Relaxed surfaces of Bi4InSe7 (P-3m1)

Miller indices refer to the conventional cell with roughly a = 4.2 Å, c = 24.0 Å. A slab's termination, or an adsorbate's site, needn't be the most stable one. Unless it was free, the lattice is the bulk crystal's, which may come from another functional.

A (0001) slab (4 Bi, 1 In and 7 Se atoms), relaxed in RPBE with the first 8 atoms held:
12
Lattice="4.1892 0 0 -2.0946 3.628 0 0 0 34.2885" pbc="T T F"
Se 0 0 10.703
Bi 2.095 1.209 12.62
Se 0 2.419 14.176
Se 0 0 16.782
Bi 2.095 1.209 18.312
Se 0 2.419 20.291
In 0 0 21.92
Se 2.095 1.209 23.549
Se 2.095 1.209 7.124
Bi 0 2.419 8.701
Bi 0 2.419 25.616
Se 0 0 27.173

A (0001) slab with N added as an adsorbate (12 Bi, 3 In, 1 N and 21 Se atoms), relaxed in RPBE with the first 30 atoms held:
37
Lattice="0 7.256 0 -6.2838 3.628 0 0 0 34.2885" pbc="T T F"
Se -2.095 1.209 5.874
Se -4.189 4.837 5.874
Se 0 4.837 5.874
Bi -4.189 2.419 7.451
Bi 0 2.419 7.451
Bi -2.095 6.047 7.451
Se 0 0 9.453
Se -2.095 3.628 9.453
Se -4.189 7.256 9.453
Bi -2.095 1.209 11.37
Bi -4.189 4.837 11.37
Bi 0 4.837 11.37
Se -4.189 2.419 12.926
Se 0 2.419 12.926
Se -2.095 6.047 12.926
Se 0 0 15.532
Se -2.095 3.628 15.532
Se -4.189 7.256 15.532
Bi -2.095 1.209 17.062
Bi -4.189 4.837 17.062
Bi 0 4.837 17.062
Se -4.189 2.419 19.041
Se 0 2.419 19.041
Se -2.095 6.047 19.041
In 0 0 20.67
In -2.095 3.628 20.67
In -4.189 7.256 20.67
Se -2.095 1.209 22.299
Se -4.189 4.837 22.299
Se 0 4.837 22.299
Bi -4.131 2.439 24.359
Bi -2.045 6.082 24.351
Bi -6.272 6.045 24.825
Se -2.243 3.71 25.985
Se -0.005 7.085 25.984
Se -3.665 7.551 26.32
N -5.176 6.65 26.585

A (0001) slab with N added as an adsorbate (12 Bi, 3 In, 1 N and 21 Se atoms), relaxed in RPBE with the first 30 atoms held:
37
Lattice="0 7.256 0 -6.2838 3.628 0 0 0 34.2885" pbc="T T F"
Se 0 0 5.865
Se -2.095 3.628 5.865
Se -4.189 7.256 5.865
Bi -4.189 2.419 7.423
Bi 0 2.419 7.423
Bi -2.095 6.047 7.423
Se -2.095 1.209 9.489
Se -4.189 4.837 9.489
Se 0 4.837 9.489
In 0 0 11.118
In -2.095 3.628 11.118
In -4.189 7.256 11.118
Se -4.189 2.419 12.747
Se 0 2.419 12.747
Se -2.095 6.047 12.747
Bi -2.095 1.209 14.727
Bi -4.189 4.837 14.727
Bi 0 4.837 14.727
Se 0 0 16.257
Se -2.095 3.628 16.257
Se -4.189 7.256 16.257
Se -4.189 2.419 18.863
Se 0 2.419 18.863
Se -2.095 6.047 18.863
Bi -2.095 1.209 20.418
Bi -4.189 4.837 20.418
Bi 0 4.837 20.418
Se 0 0 22.336
Se -2.095 3.628 22.336
Se -4.189 7.256 22.336
Bi -4.18 2.523 24.275
Bi -2.104 6.151 24.275
Bi 0 2.417 24.722
Se -4.071 4.782 25.958
Se -2.213 8.41 25.958
Se 0 5.455 26.313
N 0 3.689 26.52

A (0001) slab with N added as an adsorbate (12 Bi, 3 In, 1 N and 21 Se atoms), relaxed in RPBE with the first 30 atoms held:
37
Lattice="0 7.256 0 -6.2838 3.628 0 0 0 34.2885" pbc="T T F"
Se -2.095 1.209 5.874
Se -4.189 4.837 5.874
Se 0 4.837 5.874
Bi -4.189 2.419 7.451
Bi 0 2.419 7.451
Bi -2.095 6.047 7.451
Se 0 0 9.453
Se -2.095 3.628 9.453
Se -4.189 7.256 9.453
Bi -2.095 1.209 11.37
Bi -4.189 4.837 11.37
Bi 0 4.837 11.37
Se -4.189 2.419 12.926
Se 0 2.419 12.926
Se -2.095 6.047 12.926
Se 0 0 15.532
Se -2.095 3.628 15.532
Se -4.189 7.256 15.532
Bi -2.095 1.209 17.062
Bi -4.189 4.837 17.062
Bi 0 4.837 17.062
Se -4.189 2.419 19.041
Se 0 2.419 19.041
Se -2.095 6.047 19.041
In 0 0 20.67
In -2.095 3.628 20.67
In -4.189 7.256 20.67
Se -2.095 1.209 22.299
Se -4.189 4.837 22.299
Se 0 4.837 22.299
N -2.098 1.211 24.169
Bi -4.025 2.324 25.02
Bi -0.168 2.324 25.019
Bi -2.097 6.24 25.019
Se -0.039 0.022 26.618
Se -2.096 3.589 26.618
Se -4.157 7.277 26.618

A (0001) slab (12 Bi, 3 In and 21 Se atoms), relaxed in RPBE with the first 30 atoms held:
36
Lattice="0 7.256 0 -6.2838 3.628 0 0 0 34.2885" pbc="T T F"
Se -2.095 1.209 5.874
Se -4.189 4.837 5.874
Se 0 4.837 5.874
Bi -4.189 2.419 7.451
Bi 0 2.419 7.451
Bi -2.095 6.047 7.451
Se 0 0 9.453
Se -2.095 3.628 9.453
Se -4.189 7.256 9.453
Bi -2.095 1.209 11.37
Bi -4.189 4.837 11.37
Bi 0 4.837 11.37
Se -4.189 2.419 12.926
Se 0 2.419 12.926
Se -2.095 6.047 12.926
Se 0 0 15.532
Se -2.095 3.628 15.532
Se -4.189 7.256 15.532
Bi -2.095 1.209 17.062
Bi -4.189 4.837 17.062
Bi 0 4.837 17.062
Se -4.189 2.419 19.041
Se 0 2.419 19.041
Se -2.095 6.047 19.041
In 0 0 20.67
In -2.095 3.628 20.67
In -4.189 7.256 20.67
Se -2.095 1.209 22.299
Se -4.189 4.837 22.299
Se 0 4.837 22.299
Bi -4.184 2.421 24.37
Bi -2.09 6.05 24.37
Bi -6.277 6.051 24.385
Se -6.28 3.627 25.934
Se -2.093 3.632 25.934
Se -4.18 7.261 25.937

A (0001) slab with O added as an adsorbate (12 Bi, 3 In, 1 O and 21 Se atoms), relaxed in RPBE with the first 30 atoms held:
37
Lattice="0 7.256 0 -6.2838 3.628 0 0 0 34.2885" pbc="T T F"
Se -2.095 1.209 5.874
Se -4.189 4.837 5.874
Se 0 4.837 5.874
Bi -4.189 2.419 7.451
Bi 0 2.419 7.451
Bi -2.095 6.047 7.451
Se 0 0 9.453
Se -2.095 3.628 9.453
Se -4.189 7.256 9.453
Bi -2.095 1.209 11.37
Bi -4.189 4.837 11.37
Bi 0 4.837 11.37
Se -4.189 2.419 12.926
Se 0 2.419 12.926
Se -2.095 6.047 12.926
Se 0 0 15.532
Se -2.095 3.628 15.532
Se -4.189 7.256 15.532
Bi -2.095 1.209 17.062
Bi -4.189 4.837 17.062
Bi 0 4.837 17.062
Se -4.189 2.419 19.041
Se 0 2.419 19.041
Se -2.095 6.047 19.041
In 0 0 20.67
In -2.095 3.628 20.67
In -4.189 7.256 20.67
Se -2.095 1.209 22.299
Se -4.189 4.837 22.299
Se 0 4.837 22.299
Bi -4.173 2.43 24.315
Bi -2.077 6.055 24.315
Bi -0.052 2.389 24.486
Se -2.172 3.65 25.9
Se -0.02 7.178 25.9
O -5.196 6.675 26.302
Se -3.648 7.568 26.273

A (0001) slab with O added as an adsorbate (12 Bi, 3 In, 1 O and 21 Se atoms), relaxed in RPBE with the first 30 atoms held:
37
Lattice="0 7.256 0 -6.2838 3.628 0 0 0 34.2885" pbc="T T F"
Se 0 0 5.865
Se -2.095 3.628 5.865
Se -4.189 7.256 5.865
Bi -4.189 2.419 7.423
Bi 0 2.419 7.423
Bi -2.095 6.047 7.423
Se -2.095 1.209 9.489
Se -4.189 4.837 9.489
Se 0 4.837 9.489
In 0 0 11.118
In -2.095 3.628 11.118
In -4.189 7.256 11.118
Se -4.189 2.419 12.747
Se 0 2.419 12.747
Se -2.095 6.047 12.747
Bi -2.095 1.209 14.727
Bi -4.189 4.837 14.727
Bi 0 4.837 14.727
Se 0 0 16.257
Se -2.095 3.628 16.257
Se -4.189 7.256 16.257
Se -4.189 2.419 18.863
Se 0 2.419 18.863
Se -2.095 6.047 18.863
Bi -2.095 1.209 20.418
Bi -4.189 4.837 20.418
Bi 0 4.837 20.418
Se 0 0 22.336
Se -2.095 3.628 22.336
Se -4.189 7.256 22.336
Bi -4.216 2.46 24.286
Bi -6.257 6.088 24.286
Bi -2.095 5.953 24.479
Se -4.247 4.77 25.916
Se -6.227 8.398 25.916
Se -2.095 1.815 26.215
O -2.095 7.282 26.27

A (0001) slab with O added as an adsorbate (12 Bi, 3 In, 1 O and 21 Se atoms), relaxed in RPBE with the first 30 atoms held:
37
Lattice="0 7.256 0 -6.2838 3.628 0 0 0 34.2885" pbc="T T F"
Se -2.095 1.209 5.874
Se -4.189 4.837 5.874
Se 0 4.837 5.874
Bi -4.189 2.419 7.451
Bi 0 2.419 7.451
Bi -2.095 6.047 7.451
Se 0 0 9.453
Se -2.095 3.628 9.453
Se -4.189 7.256 9.453
Bi -2.095 1.209 11.37
Bi -4.189 4.837 11.37
Bi 0 4.837 11.37
Se -4.189 2.419 12.926
Se 0 2.419 12.926
Se -2.095 6.047 12.926
Se 0 0 15.532
Se -2.095 3.628 15.532
Se -4.189 7.256 15.532
Bi -2.095 1.209 17.062
Bi -4.189 4.837 17.062
Bi 0 4.837 17.062
Se -4.189 2.419 19.041
Se 0 2.419 19.041
Se -2.095 6.047 19.041
In 0 0 20.67
In -2.095 3.628 20.67
In -4.189 7.256 20.67
Se -2.095 1.209 22.299
Se -4.189 4.837 22.299
Se 0 4.837 22.299
Bi -4.187 2.417 24.306
Bi -6.232 5.908 24.588
Bi -1.949 6.071 24.588
Se -2.112 3.589 25.937
Se -4.164 7.291 25.937
Se -0.335 0.193 26.654
O -1.4 0.808 27.802

A (0001) slab with O added as an adsorbate (12 Bi, 3 In, 1 O and 21 Se atoms), relaxed in RPBE with the first 30 atoms held:
37
Lattice="0 7.256 0 -6.2838 3.628 0 0 0 34.2885" pbc="T T F"
Se -2.095 1.209 5.874
Se -4.189 4.837 5.874
Se 0 4.837 5.874
Bi -4.189 2.419 7.451
Bi 0 2.419 7.451
Bi -2.095 6.047 7.451
Se 0 0 9.453
Se -2.095 3.628 9.453
Se -4.189 7.256 9.453
Bi -2.095 1.209 11.37
Bi -4.189 4.837 11.37
Bi 0 4.837 11.37
Se -4.189 2.419 12.926
Se 0 2.419 12.926
Se -2.095 6.047 12.926
Se 0 0 15.532
Se -2.095 3.628 15.532
Se -4.189 7.256 15.532
Bi -2.095 1.209 17.062
Bi -4.189 4.837 17.062
Bi 0 4.837 17.062
Se -4.189 2.419 19.041
Se 0 2.419 19.041
Se -2.095 6.047 19.041
In 0 0 20.67
In -2.095 3.628 20.67
In -4.189 7.256 20.67
Se -2.095 1.209 22.299
Se -4.189 4.837 22.299
Se 0 4.837 22.299
O -0.063 0.037 24.838
Bi -1.903 1.098 25.56
Bi -4.508 4.724 25.57
Bi -0.061 5.17 25.57
Se -0.068 2.469 27.149
Se -2.172 6.081 27.149
Se -4.237 2.446 27.154

A (0001) slab with CO added as an adsorbate (12 Bi, 1 C, 3 In, 1 O and 21 Se atoms), relaxed in RPBE with the first 30 atoms held:
38
Lattice="0 7.256 0 -6.2838 3.628 0 0 0 34.2885" pbc="T T F"
Se -2.095 1.209 5.874
Se -4.189 4.837 5.874
Se 0 4.837 5.874
Bi -4.189 2.419 7.451
Bi 0 2.419 7.451
Bi -2.095 6.047 7.451
Se 0 0 9.453
Se -2.095 3.628 9.453
Se -4.189 7.256 9.453
Bi -2.095 1.209 11.37
Bi -4.189 4.837 11.37
Bi 0 4.837 11.37
Se -4.189 2.419 12.926
Se 0 2.419 12.926
Se -2.095 6.047 12.926
Se 0 0 15.532
Se -2.095 3.628 15.532
Se -4.189 7.256 15.532
Bi -2.095 1.209 17.062
Bi -4.189 4.837 17.062
Bi 0 4.837 17.062
Se -4.189 2.419 19.041
Se 0 2.419 19.041
Se -2.095 6.047 19.041
In 0 0 20.67
In -2.095 3.628 20.67
In -4.189 7.256 20.67
Se -2.095 1.209 22.299
Se -4.189 4.837 22.299
Se 0 4.837 22.299
Bi -4.189 2.418 24.365
Bi 0 2.418 24.365
Bi -2.095 6.045 24.364
Se -2.095 3.628 25.924
Se -4.188 7.256 25.924
Se 0 7.255 25.921
O -0.396 1.174 30.08
C -0.528 7.386 30.518

A (0001) slab with H added as an adsorbate (12 Bi, 1 H, 3 In and 21 Se atoms), relaxed in RPBE with the first 30 atoms held:
37
Lattice="0 7.256 0 -6.2838 3.628 0 0 0 34.2885" pbc="T T F"
Se -2.095 1.209 5.874
Se -4.189 4.837 5.874
Se 0 4.837 5.874
Bi -4.189 2.419 7.451
Bi 0 2.419 7.451
Bi -2.095 6.047 7.451
Se 0 0 9.453
Se -2.095 3.628 9.453
Se -4.189 7.256 9.453
Bi -2.095 1.209 11.37
Bi -4.189 4.837 11.37
Bi 0 4.837 11.37
Se -4.189 2.419 12.926
Se 0 2.419 12.926
Se -2.095 6.047 12.926
Se 0 0 15.532
Se -2.095 3.628 15.532
Se -4.189 7.256 15.532
Bi -2.095 1.209 17.062
Bi -4.189 4.837 17.062
Bi 0 4.837 17.062
Se -4.189 2.419 19.041
Se 0 2.419 19.041
Se -2.095 6.047 19.041
In 0 0 20.67
In -2.095 3.628 20.67
In -4.189 7.256 20.67
Se -2.095 1.209 22.299
Se -4.189 4.837 22.299
Se 0 4.837 22.299
Bi -4.189 2.419 24.365
Bi -2.095 6.047 24.365
Bi 0 2.419 25.756
Se -2.506 3.866 26.125
Se 0 6.781 26.125
Se -3.778 7.494 26.125
H 0 2.419 27.574

A (0001) slab with H added as an adsorbate (12 Bi, 1 H, 3 In and 21 Se atoms), relaxed in RPBE with the first 30 atoms held:
37
Lattice="0 7.256 0 -6.2838 3.628 0 0 0 34.2885" pbc="T T F"
Se -2.095 1.209 5.874
Se -4.189 4.837 5.874
Se 0 4.837 5.874
Bi -4.189 2.419 7.451
Bi 0 2.419 7.451
Bi -2.095 6.047 7.451
Se 0 0 9.453
Se -2.095 3.628 9.453
Se -4.189 7.256 9.453
Bi -2.095 1.209 11.37
Bi -4.189 4.837 11.37
Bi 0 4.837 11.37
Se -4.189 2.419 12.926
Se 0 2.419 12.926
Se -2.095 6.047 12.926
Se 0 0 15.532
Se -2.095 3.628 15.532
Se -4.189 7.256 15.532
Bi -2.095 1.209 17.062
Bi -4.189 4.837 17.062
Bi 0 4.837 17.062
Se -4.189 2.419 19.041
Se 0 2.419 19.041
Se -2.095 6.047 19.041
In 0 0 20.67
In -2.095 3.628 20.67
In -4.189 7.256 20.67
Se -2.095 1.209 22.299
Se -4.189 4.837 22.299
Se 0 4.837 22.299
Bi -2.138 6.021 24.115
Bi -4.152 2.408 24.379
Bi -6.274 6.084 24.379
Se -2.062 3.671 25.86
Se -4.135 7.263 25.86
Se -5.993 3.796 26.307
H -4.855 4.453 27.015

A (0001) slab with C added as an adsorbate (12 Bi, 1 C, 3 In and 21 Se atoms), relaxed in RPBE with the first 30 atoms held:
37
Lattice="0 7.256 0 -6.2838 3.628 0 0 0 34.2885" pbc="T T F"
Se -2.095 1.209 5.874
Se -4.189 4.837 5.874
Se 0 4.837 5.874
Bi -4.189 2.419 7.451
Bi 0 2.419 7.451
Bi -2.095 6.047 7.451
Se 0 0 9.453
Se -2.095 3.628 9.453
Se -4.189 7.256 9.453
Bi -2.095 1.209 11.37
Bi -4.189 4.837 11.37
Bi 0 4.837 11.37
Se -4.189 2.419 12.926
Se 0 2.419 12.926
Se -2.095 6.047 12.926
Se 0 0 15.532
Se -2.095 3.628 15.532
Se -4.189 7.256 15.532
Bi -2.095 1.209 17.062
Bi -4.189 4.837 17.062
Bi 0 4.837 17.062
Se -4.189 2.419 19.041
Se 0 2.419 19.041
Se -2.095 6.047 19.041
In 0 0 20.67
In -2.095 3.628 20.67
In -4.189 7.256 20.67
Se -2.095 1.209 22.299
Se -4.189 4.837 22.299
Se 0 4.837 22.299
Bi -1.998 6.185 24.17
Bi -4.36 9.681 24.365
Bi -5.994 6.271 25.036
C -0.097 6.345 25.574
Se -3.728 7.467 26.065
Se -0.887 4.783 26.545
Se -6.029 4.175 26.858

A (0001) slab with C added as an adsorbate (12 Bi, 1 C, 3 In and 21 Se atoms), relaxed in RPBE with the first 30 atoms held:
37
Lattice="0 7.256 0 -6.2838 3.628 0 0 0 34.2885" pbc="T T F"
Se 0 0 5.865
Se -2.095 3.628 5.865
Se -4.189 7.256 5.865
Bi -4.189 2.419 7.423
Bi 0 2.419 7.423
Bi -2.095 6.047 7.423
Se -2.095 1.209 9.489
Se -4.189 4.837 9.489
Se 0 4.837 9.489
In 0 0 11.118
In -2.095 3.628 11.118
In -4.189 7.256 11.118
Se -4.189 2.419 12.747
Se 0 2.419 12.747
Se -2.095 6.047 12.747
Bi -2.095 1.209 14.727
Bi -4.189 4.837 14.727
Bi 0 4.837 14.727
Se 0 0 16.257
Se -2.095 3.628 16.257
Se -4.189 7.256 16.257
Se -4.189 2.419 18.863
Se 0 2.419 18.863
Se -2.095 6.047 18.863
Bi -2.095 1.209 20.418
Bi -4.189 4.837 20.418
Bi 0 4.837 20.418
Se 0 0 22.336
Se -2.095 3.628 22.336
Se -4.189 7.256 22.336
Bi -4.127 2.602 24.112
Bi -6.161 5.966 24.395
Bi -2.045 6.475 24.811
C -4.977 4.287 25.504
Se -2.155 1.689 26.022
Se -5.94 10.079 26.453
Se -4.126 5.656 26.635

A (0001) slab with C added as an adsorbate (12 Bi, 1 C, 3 In and 21 Se atoms), relaxed in RPBE with the first 30 atoms held:
37
Lattice="0 7.256 0 -6.2838 3.628 0 0 0 34.2885" pbc="T T F"
Se -2.095 1.209 5.874
Se -4.189 4.837 5.874
Se 0 4.837 5.874
Bi -4.189 2.419 7.451
Bi 0 2.419 7.451
Bi -2.095 6.047 7.451
Se 0 0 9.453
Se -2.095 3.628 9.453
Se -4.189 7.256 9.453
Bi -2.095 1.209 11.37
Bi -4.189 4.837 11.37
Bi 0 4.837 11.37
Se -4.189 2.419 12.926
Se 0 2.419 12.926
Se -2.095 6.047 12.926
Se 0 0 15.532
Se -2.095 3.628 15.532
Se -4.189 7.256 15.532
Bi -2.095 1.209 17.062
Bi -4.189 4.837 17.062
Bi 0 4.837 17.062
Se -4.189 2.419 19.041
Se 0 2.419 19.041
Se -2.095 6.047 19.041
In 0 0 20.67
In -2.095 3.628 20.67
In -4.189 7.256 20.67
Se -2.095 1.209 22.299
Se -4.189 4.837 22.299
Se 0 4.837 22.299
C -2.076 1.198 24.163
Bi -3.937 2.273 25.184
Bi -0.206 2.273 25.164
Bi -2.072 6.298 25.164
Se -0.07 0.04 26.801
Se -2.066 3.516 26.807
Se -4.078 7.287 26.807
